Relaxed point defects in Al2Si2O7 (P21/c)

Each is one defect in a periodic cell, named by the atoms that it adds and removes. Nearby atoms may have rearranged, and its site needn't be the most stable one. Unless it was free, the lattice is the bulk crystal's, which may come from another functional.

One interstitial H atom (Al12HO42Si12, net moment 1 μB), relaxed in r2SCAN with the lattice free:
67
Lattice="5.6865 -0.0013 -5.5639 -0.0056 9.3147 -0.0033 8.4846 18.6226 4.6992" pbc="T T T"
H 6.661 3.878 -4.875
O 8.218 11.264 -4.093
Si 8.443 14.907 -4.022
Al 6.074 7.561 -3.816
O 6.298 9.293 -3.813
O 9.507 15.898 -3.24
O 5.605 12.084 -2.958
O 7.611 14.025 -2.97
O 4.783 6.554 -2.948
O 8.824 9.328 -2.362
Al 9.034 11.063 -2.383
O 6.883 7.356 -2.11
O 4.095 9.333 -2.083
Al 4.306 11.071 -2.104
Si 6.663 13.046 -2.117
Si 1.941 3.717 -1.901
O 2.16 7.37 -1.831
O 12.485 21.336 -1.756
O 10.525 13.987 -1.497
Al 10.317 15.723 -1.473
O 7.739 11.999 -1.441
Si 7.959 17.7 -1.417
O 3.013 2.706 -1.17
Al 5.603 6.4 -1.179
O 5.783 13.974 -1.17
Si 3.255 8.381 -1.129
O 1.06 4.692 -0.998
O 13.753 26.053 -0.888
O 11.809 18.642 -0.773
O 9.019 16.727 -0.596
O 9.856 20.544 -0.633
O 7.065 9.313 -0.466
O 4.307 7.4 -0.313
O 5.112 11.222 -0.337
O 0.383 1.823 -0.073
O 2.369 9.287 -0.15
O 13.014 23.291 -0.067
Al 13.32 21.556 -0.045
O 11.12 15.94 0.238
Si 10.921 19.573 0.185
Al 8.549 21.532 0.25
O 8.346 13.956 0.278
Si 6.173 10.248 0.482
Al 3.817 12.22 0.543
O 6.407 15.931 0.521
O 3.571 13.95 0.573
O 1.654 6.576 0.822
Si 1.458 10.222 0.777
O 12.012 20.592 0.883
Si 12.197 24.226 0.919
O 10.068 18.629 1.139
Si 7.49 14.906 1.223
Al 9.834 16.897 1.161
O 7.254 20.585 1.176
Al 5.12 16.884 1.449
O 5.312 18.621 1.432
O 11.327 23.275 1.868
O 8.541 15.894 2.039
O 9.369 21.355 1.997
O 6.587 13.979 2.168
O 4.643 12.065 2.301
O 7.848 18.617 2.859
Al 8.063 20.354 2.876
Si 5.705 13.042 3.125
O 5.922 16.67 3.162
Si 7.007 17.698 3.847
Al 9.352 25.054 3.791
